Tetragonal Cs2PdZnBr6 from first principles

Cs2PdZnBr6 was built from Cs2PdHgBr6 (I4/mmm; itself a constructed crystal) by replacing Hg by Zn.

Method
HSE06: hybrid DFT (VASP), gave the structure
r2SCAN: meta-GGA DFT (VASP), relaxed for itself
PET-MAD-S 1.6: machine-learned potential, relaxed for itself

Computing times, on virtual CPUs of a shared Intel Xeon server
Method | k-points | One run
HSE06 (VASP) | 2×2×2 | 5.9 min on 6 CPUs
r2SCAN (VASP) | 4×4×4 | 4.3 min on 6 CPUs
DD-r2SCANH (VASP) | 2×2×2 | 4.9 min on 4 CPUs
PET-MAD-S 1.6 | n/a | under 1 s on 1 CPU
One run is the wall time to compute the 10-atom cell from scratch, at fixed geometry with those k-points, plus any analysis of its bands, orbitals and charges, which differs between methods. One run of DD-r2SCANH (VASP) leaves out the run for its permittivity. Semilocal runs correct the energies, forces and stresses of HSE06 (VASP) for a coarse k-mesh, and a single run's time leaves them out.

A machine-learned potential finds that this structure, once disturbed, distorts and gains at least 25 meV per atom. The formation energy's elemental references include the Br2 molecule. Optical values are for the mean permittivity over polarisations, from direct transitions, broadened by 0.1 eV or more, and lack excitons, local fields and phonons. They have a k-mesh of their own, which can leave them a few per cent off. For HSE06 they come from its own bands, often on a coarser mesh. The onset of absorption is not the band gap. In tests on known crystals, it was typically 23% too low in PBEsol and 8% too low in r2SCAN, but 9% too high with the hybrid HSE06. They have a k-mesh of their own (6×6×6), which can leave them a few per cent off. In tests on transparent crystals, the index at 589 nm was typically 11% too high in PBEsol and 6% too high in r2SCAN, and 3 or 4% off with the hybrid HSE06. The HSE06 k-mesh is coarse, which can put its gap about 0.05 eV off.

Structure
data_Cs2PdZnBr6
_symmetry_space_group_name_H-M 'I4/mmm'
_symmetry_Int_Tables_number 139
_cell_length_a 7.795
_cell_length_b 7.795
_cell_length_c 11.39
_cell_angle_alpha 90
_cell_angle_beta 90
_cell_angle_gamma 90
loop_
_atom_site_label
_atom_site_fract_x
_atom_site_fract_y
_atom_site_fract_z
Br1 0 0 0.2005
Br2 0.2774 0.2774 0
Pd1 0 0 0.5
Cs1 0 0.5 0.25
Zn1 0 0 0

Zn has 6 Br at 2.28 to 3.06 Å; Pd has 4 Br at 2.45 Å.

Properties
Property | HSE06 | r2SCAN | PET-MAD-S 1.6
Band gap (eV) | 2.54 | 1.25 | n/a
Formation energy (eV/atom) | −1.278 | −1.367 | −1.374
Volume per atom (Å³) | 34.61 | 32.89 | 32.45
Onset of strong absorption (10 per μm), in eV | 3.00 | n/a | n/a
Reflectance at 589 nm (%) | 11.9 | 15.4 | n/a
Refractive index at 589 nm | 2.05 | 2.28 | n/a

In HSE06 the gap is indirect; the valence edge is mainly Br p and Pd d. PBEsol in the program GPAW disagrees on the reflectance at 589 nm, giving 24.6%.

Stability
At 0 K, PET-MAD-S 1.6 finds it unstable, with imaginary vibration at the zone centre (down to 46i cm⁻¹).